Relaxed structures: Pnma ZrPtGe(100) on F-43m LiZnP(110)

3 cells of ZrPtGe(100) on 4 of LiZnP(110), with [001] along [1-10]; the film is strained by +4.7% and −4.6% in the plane and +0.5% along its normal. The learned potential PET-MAD placed the film on the substrate, for up to three pairs of terminations. DFT then relaxed up to 6 Å on each side of the interface, with the rest of the substrate held and the rest of the film rigid, and the same atoms of each slab alone.

The interface (24 Ge, 44 Li, 44 P, 24 Pt, 44 Zn and 24 Zr atoms), relaxed in r2SCAN+rVV10:
204
Lattice="8.0461 0 0 0 11.3789 0 0 0 48" pbc="T T F"
Li 0.002 5.625 6.831
Li 4.025 5.625 6.831
Li 0.002 11.315 6.831
Li 4.025 11.315 6.831
P 2.013 1.413 7.022
P 6.036 1.413 7.022
P 2.013 7.103 7.022
P 6.036 7.103 7.022
Zn 0 2.505 7.464
Zn 4.023 2.505 7.464
Zn 0 8.194 7.464
Zn 4.023 8.194 7.464
Zn 2.013 0.046 9.018
Zn 6.036 0.046 9.018
P 0.001 4.304 9.017
P 4.024 4.304 9.017
Zn 2.013 5.736 9.018
Zn 6.036 5.736 9.018
P 0.001 9.994 9.017
P 4.024 9.994 9.017
Li 2.012 2.892 9.12
Li 6.035 2.892 9.12
Li 2.012 8.582 9.12
Li 6.035 8.582 9.12
P 2.012 1.417 11.074
P 6.035 1.417 11.074
Zn 0 2.832 11.067
Zn 4.023 2.832 11.067
Li 0.002 5.682 11.058
Li 4.025 5.682 11.058
P 2.012 7.106 11.074
P 6.035 7.106 11.074
Zn 0 8.521 11.067
Zn 4.023 8.521 11.067
Li 0.002 11.372 11.058
Li 4.025 11.372 11.058
Zn 2.011 0 13.063
Zn 6.035 0 13.063
Li 2.011 2.845 13.063
Li 6.035 2.845 13.063
P 0 4.267 13.063
P 4.023 4.267 13.063
Zn 2.011 5.689 13.063
Zn 6.035 5.689 13.063
Li 2.011 8.534 13.063
Li 6.035 8.534 13.063
P 0 9.957 13.063
P 4.023 9.957 13.063
Li 0 0 15.074
Li 4.023 0 15.074
P 2.011 1.422 15.074
P 6.035 1.422 15.074
Zn 0 2.845 15.074
Zn 4.023 2.845 15.074
Li 0 5.689 15.074
Li 4.023 5.689 15.074
P 2.011 7.112 15.074
P 6.035 7.112 15.074
Zn 0 8.534 15.074
Zn 4.023 8.534 15.074
Zn 2.011 0 17.086
Zn 6.035 0 17.086
Li 2.011 2.845 17.086
Li 6.035 2.845 17.086
P 0 4.267 17.086
P 4.023 4.267 17.086
Zn 2.011 5.689 17.086
Zn 6.035 5.689 17.086
Li 2.011 8.534 17.086
Li 6.035 8.534 17.086
P 0 9.957 17.086
P 4.023 9.957 17.086
Li 0 0 19.097
Li 4.023 0 19.097
P 2.011 1.422 19.097
P 6.035 1.422 19.097
Zn 0 2.845 19.097
Zn 4.023 2.845 19.097
Li 0 5.689 19.097
Li 4.023 5.689 19.097
P 2.011 7.112 19.097
P 6.035 7.112 19.097
Zn 0 8.534 19.097
Zn 4.023 8.534 19.097
Zn 2.011 0 21.109
Zn 6.035 0 21.109
Li 2.011 2.845 21.109
Li 6.035 2.845 21.109
P 0 4.267 21.109
P 4.023 4.267 21.109
Zn 2.011 5.689 21.109
Zn 6.035 5.689 21.109
Li 2.011 8.534 21.109
Li 6.035 8.534 21.109
P 0 9.957 21.109
P 4.023 9.957 21.109
P 2.01 7.113 23.048
Li 0.012 0.027 23.094
P 6.013 1.418 23.08
Zn 8.04 2.826 23.102
Zn 4 2.852 23.132
Li 4.049 5.692 23.115
Li 8.013 5.71 23.091
Zn 8.021 8.538 23.098
P 2.019 1.442 23.163
P 6.026 7.137 23.169
Zn 4.054 8.557 23.173
Li 3.995 11.344 23.152
Zn 2.032 5.633 24.948
Li 2.031 8.656 24.913
Li 5.971 2.865 25.007
P 8.007 4.26 25.069
P 8.04 9.994 25.057
Zn 5.953 11.372 25.05
Zn 2.068 0.016 25.207
P 4.008 4.296 25.193
Zn 6.034 5.721 25.192
Li 1.956 2.8 25.307
Li 6.06 8.491 25.332
P 4.041 9.96 25.27
P 2.101 7.176 26.744
Li 7.832 0.095 26.892
Li 0.19 5.738 26.939
P 5.899 1.493 27
Zn 0.239 8.789 27.135
Zn 7.556 3.222 27.215
P 2.007 1.33 27.344
Zn 4.003 2.914 27.313
Li 3.967 5.665 27.406
P 6.237 7.065 27.402
Zn 4.001 8.563 27.457
Li 4.279 11.241 27.966
Zr 1.552 3.286 29.133
Zr 1.772 7.192 29.182
Zr 1.438 10.845 29.17
Zr 6.591 8.904 29.425
Zr 6.706 1.45 29.453
Zr 6.547 5.289 29.457
Pt 3.494 5.116 30.047
Pt 3.486 9.134 29.99
Pt 3.48 1.411 30.38
Ge 5.1 3.288 30.712
Ge 4.918 7.124 30.683
Ge 5.124 10.929 30.692
Ge 0.996 5.216 30.928
Ge 1.007 1.414 31.009
Ge 0.971 8.999 31.06
Pt 7.553 3.336 31.62
Pt 7.506 7.081 31.567
Pt 7.526 10.901 31.631
Zr 2.659 3.343 32.362
Zr 2.644 7.095 32.364
Zr 2.684 10.883 32.355
Zr 5.471 5.217 32.721
Zr 5.471 8.997 32.705
Zr 5.495 1.427 32.776
Pt 0.636 1.425 33.573
Pt 0.644 5.219 33.552
Pt 0.633 9.001 33.589
Ge 7.117 3.329 34.17
Ge 7.107 7.104 34.159
Ge 7.108 10.902 34.173
Ge 3.106 1.42 34.291
Ge 3.114 5.216 34.305
Ge 3.118 9 34.3
Pt 4.653 3.317 34.938
Pt 4.653 7.11 34.938
Pt 4.653 10.903 34.938
Zr 1.489 3.314 35.702
Zr 1.489 7.107 35.702
Zr 1.489 10.9 35.702
Zr 6.675 1.42 36.127
Zr 6.675 5.213 36.127
Zr 6.675 9.006 36.127
Pt 3.494 1.421 36.877
Pt 3.494 5.214 36.877
Pt 3.494 9.007 36.877
Ge 5.04 3.316 37.524
Ge 5.04 7.109 37.524
Ge 5.04 10.902 37.524
Ge 1.036 1.416 37.631
Ge 1.036 5.209 37.631
Ge 1.036 9.002 37.631
Pt 7.518 3.316 38.276
Pt 7.518 7.109 38.276
Pt 7.518 10.902 38.276
Zr 2.585 3.313 39.092
Zr 2.585 7.106 39.092
Zr 2.585 10.899 39.092
Zr 5.614 1.419 39.514
Zr 5.614 5.212 39.514
Zr 5.614 9.005 39.514
Pt 0.553 1.418 40.134
Pt 0.553 5.211 40.134
Pt 0.553 9.004 40.134
Ge 7.212 3.313 41.026
Ge 7.212 7.106 41.026
Ge 7.212 10.899 41.026
Ge 2.974 1.416 41.125
Ge 2.974 5.209 41.125
Ge 2.974 9.002 41.125
Pt 4.632 3.311 41.229
Pt 4.632 7.104 41.229
Pt 4.632 10.897 41.229

The strained slab of Pnma ZrPtGe(100) alone (24 Ge, 24 Pt and 24 Zr atoms), relaxed in r2SCAN+rVV10:
72
Lattice="8.0461 0 0 0 11.3789 0 0 0 25.6" pbc="T T F"
Zr 1.646 3.345 6.78
Zr 1.645 7.138 6.78
Zr 1.646 10.931 6.78
Zr 6.665 1.448 7.115
Zr 6.666 5.241 7.115
Zr 6.666 9.034 7.115
Pt 3.404 1.447 7.753
Pt 3.404 5.24 7.753
Pt 3.404 9.033 7.753
Ge 4.99 3.344 8.087
Ge 4.99 7.137 8.088
Ge 4.99 10.93 8.087
Ge 0.969 1.448 8.584
Ge 0.969 5.241 8.584
Ge 0.969 9.034 8.584
Pt 7.461 3.344 9.19
Pt 7.461 7.137 9.19
Pt 7.461 10.93 9.19
Zr 2.645 3.344 9.926
Zr 2.645 7.137 9.926
Zr 2.645 10.93 9.926
Zr 5.439 1.448 10.26
Zr 5.44 5.241 10.26
Zr 5.44 9.034 10.26
Pt 0.622 1.447 11.143
Pt 0.622 5.24 11.143
Pt 0.622 9.033 11.143
Ge 7.082 3.344 11.723
Ge 7.082 7.137 11.723
Ge 7.082 10.93 11.723
Ge 3.094 1.448 11.863
Ge 3.094 5.241 11.863
Ge 3.094 9.034 11.863
Pt 4.63 3.346 12.495
Pt 4.63 7.139 12.495
Pt 4.63 10.932 12.495
Zr 1.467 3.342 13.259
Zr 1.467 7.135 13.259
Zr 1.467 10.928 13.259
Zr 6.652 1.449 13.683
Zr 6.652 5.242 13.683
Zr 6.652 9.034 13.683
Pt 3.472 1.449 14.434
Pt 3.472 5.242 14.434
Pt 3.472 9.035 14.434
Ge 5.018 3.344 15.08
Ge 5.018 7.137 15.08
Ge 5.018 10.93 15.08
Ge 1.014 1.444 15.188
Ge 1.014 5.237 15.188
Ge 1.014 9.03 15.188
Pt 7.496 3.344 15.833
Pt 7.496 7.137 15.833
Pt 7.496 10.93 15.833
Zr 2.562 3.341 16.648
Zr 2.562 7.134 16.648
Zr 2.562 10.927 16.648
Zr 5.592 1.447 17.07
Zr 5.592 5.24 17.07
Zr 5.592 9.033 17.07
Pt 0.531 1.447 17.69
Pt 0.531 5.239 17.69
Pt 0.531 9.032 17.69
Ge 7.189 3.342 18.582
Ge 7.189 7.135 18.582
Ge 7.189 10.928 18.582
Ge 2.952 1.445 18.682
Ge 2.952 5.237 18.682
Ge 2.952 9.03 18.682
Pt 4.61 3.339 18.785
Pt 4.61 7.132 18.785
Pt 4.61 10.925 18.785

The interface (24 Ge, 44 Li, 44 P, 24 Pt, 44 Zn and 24 Zr atoms), relaxed in r2SCAN+rVV10:
204
Lattice="8.0461 0 0 0 11.3789 0 0 0 48" pbc="T T F"
Li 0.002 5.625 6.728
Li 4.025 5.625 6.728
Li 0.002 11.315 6.728
Li 4.025 11.315 6.728
P 2.013 1.413 6.919
P 6.036 1.413 6.919
P 2.013 7.103 6.919
P 6.036 7.103 6.919
Zn 0 2.505 7.361
Zn 4.023 2.505 7.361
Zn 0 8.194 7.361
Zn 4.023 8.194 7.361
Zn 2.013 0.046 8.914
Zn 6.036 0.046 8.914
P 0.001 4.304 8.914
P 4.024 4.304 8.914
Zn 2.013 5.736 8.914
Zn 6.036 5.736 8.914
P 0.001 9.994 8.914
P 4.024 9.994 8.914
Li 2.012 2.892 9.016
Li 6.035 2.892 9.016
Li 2.012 8.582 9.016
Li 6.035 8.582 9.016
P 2.012 1.417 10.971
P 6.035 1.417 10.971
Zn 0 2.832 10.964
Zn 4.023 2.832 10.964
Li 0.002 5.682 10.954
Li 4.025 5.682 10.954
P 2.012 7.106 10.971
P 6.035 7.106 10.971
Zn 0 8.521 10.964
Zn 4.023 8.521 10.964
Li 0.002 11.372 10.954
Li 4.025 11.372 10.954
Zn 2.011 0 12.959
Zn 6.035 0 12.959
Li 2.011 2.845 12.959
Li 6.035 2.845 12.959
P 0 4.267 12.959
P 4.023 4.267 12.959
Zn 2.011 5.689 12.959
Zn 6.035 5.689 12.959
Li 2.011 8.534 12.959
Li 6.035 8.534 12.959
P 0 9.957 12.959
P 4.023 9.957 12.959
Li 0 0 14.971
Li 4.023 0 14.971
P 2.011 1.422 14.971
P 6.035 1.422 14.971
Zn 0 2.845 14.971
Zn 4.023 2.845 14.971
Li 0 5.689 14.971
Li 4.023 5.689 14.971
P 2.011 7.112 14.971
P 6.035 7.112 14.971
Zn 0 8.534 14.971
Zn 4.023 8.534 14.971
Zn 2.011 0 16.982
Zn 6.035 0 16.982
Li 2.011 2.845 16.982
Li 6.035 2.845 16.982
P 0 4.267 16.982
P 4.023 4.267 16.982
Zn 2.011 5.689 16.982
Zn 6.035 5.689 16.982
Li 2.011 8.534 16.982
Li 6.035 8.534 16.982
P 0 9.957 16.982
P 4.023 9.957 16.982
Li 0 0 18.994
Li 4.023 0 18.994
P 2.011 1.422 18.994
P 6.035 1.422 18.994
Zn 0 2.845 18.994
Zn 4.023 2.845 18.994
Li 0 5.689 18.994
Li 4.023 5.689 18.994
P 2.011 7.112 18.994
P 6.035 7.112 18.994
Zn 0 8.534 18.994
Zn 4.023 8.534 18.994
Zn 2.011 0 21.005
Zn 6.035 0 21.005
Li 2.011 2.845 21.005
Li 6.035 2.845 21.005
P 0 4.267 21.005
P 4.023 4.267 21.005
Zn 2.011 5.689 21.005
Zn 6.035 5.689 21.005
Li 2.011 8.534 21.005
Li 6.035 8.534 21.005
P 0 9.957 21.005
P 4.023 9.957 21.005
Li 4.028 0.028 22.998
P 2.002 1.411 23.023
P 6.042 1.452 23.005
Zn 3.998 2.854 23.035
Li 0.044 5.655 23.047
Li 3.977 5.677 23.019
P 2.006 7.125 23.035
P 6.037 7.085 22.96
Zn 0.009 8.509 22.995
Zn 4.016 8.513 22.985
Li 8.043 11.374 23.007
Zn 0.018 2.868 23.065
Zn 6.027 5.557 24.867
Li 6.009 8.567 24.872
Zn 6.07 0.035 24.983
Li 2.003 2.785 25.045
Li 6.015 2.872 25.037
P 3.975 4.279 25.038
Li 2.077 8.583 25.012
P 4.054 9.993 25
P 8.031 9.954 25.047
Zn 1.982 0.005 25.052
P 0.034 4.273 25.119
Zn 2.013 5.723 25.123
P 6.003 7 26.713
Zn 8.038 8.197 26.705
Li 3.932 0.125 26.802
P 6.05 1.488 26.982
Zn 4.05 8.575 26.987
Zn 0.114 2.8 27.126
Zn 3.71 2.931 27.127
P 2.069 7.278 27.077
P 2.009 1.311 27.173
Li 0.204 11.195 27.225
Li 3.785 5.564 27.429
Li 0.667 5.613 28.229
Zr 5.821 3.503 28.829
Zr 5.801 11.326 28.978
Zr 5.876 7.449 29.084
Pt 2.659 11.349 29.3
Pt 2.732 7.33 29.526
Pt 2.797 3.689 29.595
Ge 0.345 3.522 29.712
Ge 0.242 11.199 29.942
Ge 4.132 9.383 29.957
Ge 4.423 5.496 30.131
Ge 4.294 1.749 30.162
Ge 0.306 7.475 30.158
Pt 6.996 5.392 30.808
Pt 6.926 1.807 30.891
Pt 6.731 9.362 30.916
Zr 1.764 1.748 31.548
Zr 1.821 5.468 31.554
Zr 1.796 9.378 31.591
Zr 4.629 7.446 32.043
Zr 4.69 11.211 32.041
Zr 4.775 3.642 32.101
Pt 7.881 7.42 32.791
Pt 7.893 11.23 32.821
Pt 7.913 3.642 32.862
Ge 6.32 5.547 33.432
Ge 6.319 1.731 33.455
Ge 2.31 3.626 33.539
Ge 2.265 7.425 33.528
Ge 6.315 9.322 33.459
Ge 2.29 11.232 33.539
Pt 3.82 1.741 34.202
Pt 3.82 5.534 34.202
Pt 3.82 9.327 34.202
Zr 0.657 1.738 34.966
Zr 0.657 5.53 34.966
Zr 0.657 9.323 34.966
Zr 5.843 3.637 35.39
Zr 5.843 7.43 35.39
Zr 5.843 11.223 35.39
Pt 2.673 3.643 36.156
Pt 2.673 7.436 36.156
Pt 2.673 11.229 36.156
Ge 4.208 1.742 36.79
Ge 4.208 5.535 36.79
Ge 4.208 9.328 36.79
Ge 0.193 3.635 36.91
Ge 0.193 7.428 36.91
Ge 0.193 11.221 36.91
Pt 6.686 1.742 37.527
Pt 6.686 5.535 37.527
Pt 6.686 9.328 37.527
Zr 1.739 1.74 38.315
Zr 1.739 5.533 38.315
Zr 1.739 9.326 38.315
Zr 4.8 3.635 38.768
Zr 4.8 7.428 38.768
Zr 4.8 11.221 38.768
Pt 7.649 3.636 39.486
Pt 7.649 7.429 39.486
Pt 7.649 11.222 39.486
Ge 2.195 3.635 40.43
Ge 2.195 7.428 40.43
Ge 2.195 11.221 40.43
Pt 3.773 1.739 40.515
Pt 3.773 5.532 40.515
Pt 3.773 9.325 40.515
Ge 6.181 1.739 40.574
Ge 6.181 5.532 40.574
Ge 6.181 9.325 40.574
Zr 0.62 1.742 41.352
Zr 0.62 5.535 41.352
Zr 0.62 9.328 41.352

The strained slab of Pnma ZrPtGe(100) alone (24 Ge, 24 Pt and 24 Zr atoms), relaxed in r2SCAN+rVV10:
72
Lattice="8.0461 0 0 0 11.3789 0 0 0 25.6" pbc="T T F"
Zr 5.853 3.639 6.629
Zr 5.853 7.432 6.629
Zr 5.853 11.225 6.629
Ge 0.302 3.639 7.419
Ge 0.302 7.432 7.419
Ge 0.302 11.225 7.418
Pt 2.71 3.639 7.468
Pt 2.711 7.432 7.468
Pt 2.71 11.225 7.468
Ge 4.273 1.742 7.597
Ge 4.274 5.535 7.597
Ge 4.274 9.328 7.597
Pt 6.879 1.743 8.421
Pt 6.879 5.536 8.421
Pt 6.879 9.329 8.421
Zr 1.709 1.743 9.231
Zr 1.709 5.536 9.231
Zr 1.709 9.329 9.231
Zr 4.718 3.639 9.682
Zr 4.718 7.432 9.682
Zr 4.718 11.225 9.682
Pt 7.846 3.64 10.429
Pt 7.846 7.432 10.43
Pt 7.846 11.225 10.43
Ge 6.304 1.743 11.064
Ge 6.304 5.536 11.064
Ge 6.304 9.329 11.064
Ge 2.277 3.639 11.175
Ge 2.277 7.432 11.175
Ge 2.277 11.225 11.175
Pt 3.812 1.744 11.826
Pt 3.812 5.537 11.826
Pt 3.812 9.33 11.826
Zr 0.649 1.74 12.59
Zr 0.649 5.533 12.59
Zr 0.649 9.326 12.59
Zr 5.834 3.64 13.015
Zr 5.834 7.433 13.015
Zr 5.834 11.226 13.015
Pt 2.665 3.646 13.78
Pt 2.665 7.439 13.78
Pt 2.665 11.232 13.78
Ge 4.2 1.745 14.415
Ge 4.2 5.538 14.415
Ge 4.2 9.331 14.415
Ge 0.184 3.638 14.535
Ge 0.184 7.431 14.535
Ge 0.184 11.224 14.535
Pt 6.678 1.744 15.152
Pt 6.678 5.537 15.152
Pt 6.678 9.33 15.152
Zr 1.731 1.743 15.94
Zr 1.731 5.536 15.94
Zr 1.731 9.329 15.94
Zr 4.791 3.638 16.392
Zr 4.791 7.431 16.392
Zr 4.791 11.224 16.392
Pt 7.641 3.639 17.111
Pt 7.641 7.432 17.111
Pt 7.641 11.224 17.111
Pt 3.765 1.741 18.14
Ge 2.187 3.638 18.055
Pt 3.765 5.534 18.14
Ge 2.187 7.431 18.055
Pt 3.765 9.327 18.14
Ge 2.187 11.224 18.055
Ge 6.173 1.742 18.198
Ge 6.173 5.535 18.198
Ge 6.173 9.328 18.198
Zr 0.611 1.744 18.976
Zr 0.611 5.537 18.976
Zr 0.611 9.33 18.976

The interface (24 Ge, 44 Li, 44 P, 24 Pt, 44 Zn and 24 Zr atoms), relaxed in r2SCAN+rVV10:
204
Lattice="8.0461 0 0 0 11.3789 0 0 0 48" pbc="T T F"
Li 0.002 5.625 6.821
Li 4.025 5.625 6.821
Li 0.002 11.315 6.821
Li 4.025 11.315 6.821
P 2.013 1.413 7.012
P 6.036 1.413 7.012
P 2.013 7.103 7.012
P 6.036 7.103 7.012
Zn 0 2.505 7.454
Zn 4.023 2.505 7.454
Zn 0 8.194 7.454
Zn 4.023 8.194 7.454
Zn 2.013 0.046 9.008
Zn 6.036 0.046 9.008
P 0.001 4.304 9.007
P 4.024 4.304 9.007
Zn 2.013 5.736 9.008
Zn 6.036 5.736 9.008
P 0.001 9.994 9.007
P 4.024 9.994 9.007
Li 2.012 2.892 9.11
Li 6.035 2.892 9.11
Li 2.012 8.582 9.11
Li 6.035 8.582 9.11
Li 0.002 5.682 11.048
Li 4.025 5.682 11.048
Li 0.002 11.372 11.048
Li 4.025 11.372 11.048
P 2.012 1.417 11.064
P 6.035 1.417 11.064
Zn 0 2.832 11.057
Zn 4.023 2.832 11.057
P 2.012 7.106 11.064
P 6.035 7.106 11.064
Zn 0 8.521 11.057
Zn 4.023 8.521 11.057
Zn 2.011 0 13.053
Zn 6.035 0 13.053
Li 2.011 2.845 13.053
Li 6.035 2.845 13.053
P 0 4.267 13.053
P 4.023 4.267 13.053
Zn 2.011 5.689 13.053
Zn 6.035 5.689 13.053
Li 2.011 8.534 13.053
Li 6.035 8.534 13.053
P 0 9.957 13.053
P 4.023 9.957 13.053
Li 0 0 15.064
Li 4.023 0 15.064
P 2.011 1.422 15.064
P 6.035 1.422 15.064
Zn 0 2.845 15.064
Zn 4.023 2.845 15.064
Li 0 5.689 15.064
Li 4.023 5.689 15.064
P 2.011 7.112 15.064
P 6.035 7.112 15.064
Zn 0 8.534 15.064
Zn 4.023 8.534 15.064
Zn 2.011 0 17.076
Zn 6.035 0 17.076
Li 2.011 2.845 17.076
Li 6.035 2.845 17.076
P 0 4.267 17.076
P 4.023 4.267 17.076
Zn 2.011 5.689 17.076
Zn 6.035 5.689 17.076
Li 2.011 8.534 17.076
Li 6.035 8.534 17.076
P 0 9.957 17.076
P 4.023 9.957 17.076
Li 0 0 19.087
Li 4.023 0 19.087
P 2.011 1.422 19.087
P 6.035 1.422 19.087
Zn 0 2.845 19.087
Zn 4.023 2.845 19.087
Li 0 5.689 19.087
Li 4.023 5.689 19.087
P 2.011 7.112 19.087
P 6.035 7.112 19.087
Zn 0 8.534 19.087
Zn 4.023 8.534 19.087
Zn 2.011 0 21.099
Zn 6.035 0 21.099
Li 2.011 2.845 21.099
Li 6.035 2.845 21.099
P 0 4.267 21.099
P 4.023 4.267 21.099
Zn 2.011 5.689 21.099
Zn 6.035 5.689 21.099
Li 2.011 8.534 21.099
Li 6.035 8.534 21.099
P 0 9.957 21.099
P 4.023 9.957 21.099
P 2.017 1.39 23.116
P 6.012 1.415 23.103
Zn 0.015 2.796 23.067
Zn 4.006 2.85 23.118
Li 0.01 5.721 23.062
Li 4.014 5.709 23.086
P 2.007 7.15 23.102
P 6.035 7.121 23.075
Zn 4.02 8.539 23.123
Zn 8.033 8.557 23.11
Li 4.011 11.342 23.14
Li 8.033 11.374 23.122
Li 6.02 2.982 24.982
P 0.06 4.263 25.004
Zn 6.012 0.011 25.126
Li 2.091 2.844 25.063
P 4.008 4.348 25.124
Zn 2.037 5.684 25.057
Zn 6.011 5.694 25.051
Li 1.911 8.572 25.112
Li 6.05 8.552 25.052
P 4.004 9.945 25.217
P 7.994 10.006 25.159
Zn 1.977 11.336 25.189
Zn 0.071 2.787 26.846
Zn 3.961 8.163 26.821
P 6.037 1.645 26.935
Li 7.951 5.609 26.926
Zn 4.015 2.89 27.027
P 6.013 7.036 27.006
P 2.198 1.365 27.109
P 1.862 7.085 27.07
Zn 7.949 8.501 27.085
Li 7.957 0.028 27.472
Li 4.506 11.2 27.587
Li 4.012 5.743 28.158
Pt 0.949 2.095 29.139
Pt 1.095 5.795 29.121
Ge 6.533 5.923 29.227
Pt 0.872 9.649 29.214
Ge 6.372 2.003 29.33
Ge 2.581 0.165 29.391
Ge 2.707 3.894 29.442
Ge 2.62 7.756 29.538
Ge 6.397 9.578 29.589
Pt 5.216 4.023 30.19
Pt 5.013 0.149 30.323
Pt 5.053 7.629 30.366
Zr 0.046 3.968 30.921
Zr 8.043 0.225 30.956
Zr 0.042 7.641 31.006
Zr 2.95 9.646 31.431
Zr 3.003 2.056 31.463
Zr 2.994 5.815 31.494
Pt 6.125 9.628 32.239
Pt 6.115 2.054 32.258
Pt 6.144 5.829 32.275
Ge 4.567 3.942 32.839
Ge 4.547 0.143 32.864
Ge 0.534 2.058 32.947
Ge 4.538 7.739 32.87
Ge 0.533 9.633 32.908
Ge 0.544 5.819 32.977
Pt 2.058 0.141 33.58
Pt 2.082 3.93 33.596
Pt 2.064 7.746 33.605
Zr 6.951 0.144 34.372
Zr 6.951 3.937 34.372
Zr 6.951 7.729 34.372
Zr 4.09 2.043 34.797
Zr 4.09 5.836 34.797
Zr 4.09 9.629 34.797
Pt 0.921 2.049 35.562
Pt 0.921 5.842 35.562
Pt 0.921 9.635 35.562
Ge 2.475 0.152 36.205
Ge 2.475 3.945 36.205
Ge 2.475 7.738 36.205
Ge 6.499 2.046 36.319
Ge 6.499 5.839 36.319
Ge 6.499 9.632 36.319
Pt 4.933 0.151 36.866
Pt 4.933 3.944 36.866
Pt 4.933 7.737 36.866
Zr 0.114 0.152 37.823
Zr 0.114 3.945 37.823
Zr 0.114 7.738 37.823
Zr 2.889 2.046 38.14
Zr 2.889 5.839 38.14
Zr 2.889 9.632 38.14
Pt 6.192 2.048 38.87
Pt 6.192 5.841 38.87
Pt 6.192 9.633 38.87
Ge 4.575 0.15 39.386
Ge 4.575 3.943 39.386
Ge 4.575 7.736 39.386
Ge 0.591 2.05 40.028
Ge 0.591 5.843 40.028
Ge 0.591 9.636 40.028
Pt 2.197 0.155 40.295
Pt 2.197 3.948 40.295
Pt 2.197 7.741 40.295
Zr 6.852 0.152 40.951
Zr 6.852 3.945 40.951
Zr 6.852 7.738 40.951
Zr 4.114 2.051 41.25
Zr 4.114 5.844 41.25
Zr 4.114 9.637 41.25

The strained slab of Pnma ZrPtGe(100) alone (24 Ge, 24 Pt and 24 Zr atoms), relaxed in r2SCAN+rVV10:
72
Lattice="8.0461 0 0 0 11.3789 0 0 0 25.6" pbc="T T F"
Pt 0.855 2.057 6.778
Pt 0.855 5.853 6.778
Pt 0.855 9.646 6.778
Ge 2.563 0.163 6.93
Ge 2.562 3.955 6.929
Ge 2.562 7.75 6.93
Ge 6.36 2.059 7.139
Ge 6.359 5.853 7.139
Ge 6.36 9.646 7.14
Pt 4.963 0.163 7.908
Pt 4.963 3.956 7.908
Pt 4.963 7.749 7.908
Zr 0.049 0.163 8.579
Zr 0.048 3.956 8.578
Zr 0.048 7.749 8.578
Zr 2.894 2.06 8.998
Zr 2.895 5.853 8.997
Zr 2.894 9.646 8.998
Pt 6.112 2.059 9.835
Pt 6.112 5.852 9.834
Pt 6.112 9.645 9.835
Ge 4.521 0.163 10.432
Ge 4.521 3.956 10.432
Ge 4.521 7.749 10.432
Ge 0.52 2.06 10.553
Ge 0.52 5.852 10.553
Ge 0.52 9.645 10.553
Pt 2.069 0.164 11.208
Pt 2.069 3.957 11.208
Pt 2.069 7.749 11.208
Zr 6.928 0.16 11.958
Zr 6.928 3.953 11.958
Zr 6.928 7.746 11.958
Zr 4.067 2.06 12.383
Zr 4.067 5.853 12.383
Zr 4.067 9.646 12.383
Pt 0.898 2.066 13.148
Pt 0.898 5.859 13.148
Pt 0.898 9.652 13.148
Ge 2.451 0.169 13.791
Ge 2.451 3.962 13.791
Ge 2.451 7.755 13.791
Ge 6.475 2.063 13.906
Ge 6.475 5.856 13.906
Ge 6.475 9.649 13.906
Pt 4.909 0.167 14.452
Pt 4.909 3.96 14.452
Pt 4.909 7.753 14.452
Zr 0.091 0.168 15.41
Zr 0.091 3.961 15.41
Zr 0.091 7.754 15.41
Zr 2.866 2.063 15.727
Zr 2.866 5.856 15.727
Zr 2.866 9.649 15.727
Pt 6.168 2.064 16.456
Pt 6.168 5.857 16.456
Pt 6.168 9.65 16.456
Ge 4.551 0.167 16.973
Ge 4.551 3.96 16.973
Ge 4.551 7.753 16.973
Ge 0.567 2.067 17.615
Ge 0.567 5.859 17.615
Ge 0.567 9.652 17.615
Pt 2.174 0.172 17.882
Pt 2.174 3.965 17.882
Pt 2.174 7.758 17.882
Zr 6.829 0.169 18.538
Zr 6.829 3.962 18.538
Zr 6.829 7.755 18.538
Zr 4.09 2.068 18.837
Zr 4.09 5.861 18.837
Zr 4.09 9.653 18.837
